Relaxed structures: In0.25Ga0.75As/In0.3125Al0.6875As0.5625Sb0.4375 on InP(001)

Each layer is strained to the substrate's lattice, and an alloy is one quasirandom cell.

A superlattice of the two layers (Al18As36Ga17In13Sb12), relaxed in r2SCAN:
96
Lattice="8.3226 0 0 0 8.3226 0 0 0 35.2669" pbc="T T T"
Ga 4.144 0.063 0.65
Ga 4.146 4.097 0.642
Ga 8.321 4.159 0.707
In 8.31 8.306 0.715
As 2.087 4.162 2.008
As 2.184 0.001 2.092
As 6.218 4.137 2.083
As 6.121 0.025 2.16
Ga 6.193 6.229 3.488
In 2.088 2.103 3.592
Ga 6.213 2.095 3.556
In 2.108 6.221 3.589
As 8.211 2.079 5.02
As 4.285 6.229 5.023
As 8.186 6.242 4.956
As 4.257 2.091 5.053
Ga 4.217 4.176 6.374
Ga 8.255 4.184 6.352
Ga 4.219 8.305 6.38
Ga 8.257 8.299 6.357
As 2.085 4.251 7.636
As 2.075 8.23 7.661
As 6.245 0 7.805
As 6.229 4.163 7.779
In 2.102 2.094 9.134
Ga 6.232 2.099 9.14
Ga 2.1 6.224 9.113
Ga 6.233 6.226 9.134
As 8.214 2.174 10.542
As 4.189 6.244 10.531
As 8.311 6.155 10.453
As 4.283 2.08 10.62
Ga 4.227 4.185 11.942
Ga 8.258 4.187 11.929
In 8.255 8.303 11.948
Ga 4.241 8.302 11.952
As 2.183 0.004 13.244
As 2.076 4.167 13.159
As 6.248 4.193 13.434
As 6.156 8.305 13.527
In 2.101 2.109 14.742
In 2.083 6.224 14.744
Ga 6.226 2.108 14.847
Ga 6.232 6.228 14.899
As 4.213 2.11 16.285
As 8.28 2.084 16.257
As 4.188 6.225 16.29
As 8.292 6.25 16.301
Al 0.085 0.026 17.643
Al 4.09 0.006 17.591
Al 0.1 4.148 17.627
Al 4.08 4.169 17.64
As 2.118 0.037 19.077
As 2.094 4.144 19.108
Sb 6.249 4.206 19.086
Sb 6.219 8.3 19.105
Al 2.107 6.266 20.446
Al 2.162 2.078 20.553
Al 6.227 6.239 20.677
In 6.128 2.109 20.842
Sb 0.059 6.284 22.099
Sb 0.15 2.05 22.244
Sb 4.107 6.174 22.175
As 3.958 2.153 22.261
In 4.143 0.069 23.848
Al 4.045 4.075 23.767
In 0.102 4.218 23.904
In 8.31 8.276 24.011
Sb 6.116 4.124 25.431
As 2.23 4.238 25.382
As 2.123 8.239 25.47
As 6.18 0.033 25.551
Al 2.213 6.224 26.805
In 2.106 2.095 26.892
Al 6.106 6.317 26.931
Al 6.23 2.004 27.037
Sb 0.06 6.229 28.327
As 8.293 2.07 28.426
As 4.095 6.259 28.36
As 4.21 2.055 28.452
Al 4.071 4.174 29.721
Al 4.052 8.3 29.78
Al 0.15 0.079 29.856
Al 0.126 4.06 29.856
Sb 6.209 4.21 31.213
Sb 6.236 8.265 31.236
As 2.134 0.034 31.34
As 2.157 4.117 31.282
Al 2.118 6.217 32.652
Al 2.221 2.097 32.781
Al 6.236 6.224 32.835
In 6.083 2.089 32.94
Sb 0.105 2.158 34.341
Sb 0.051 6.147 34.29
Sb 4.135 6.244 34.373
As 4.018 2.076 34.494
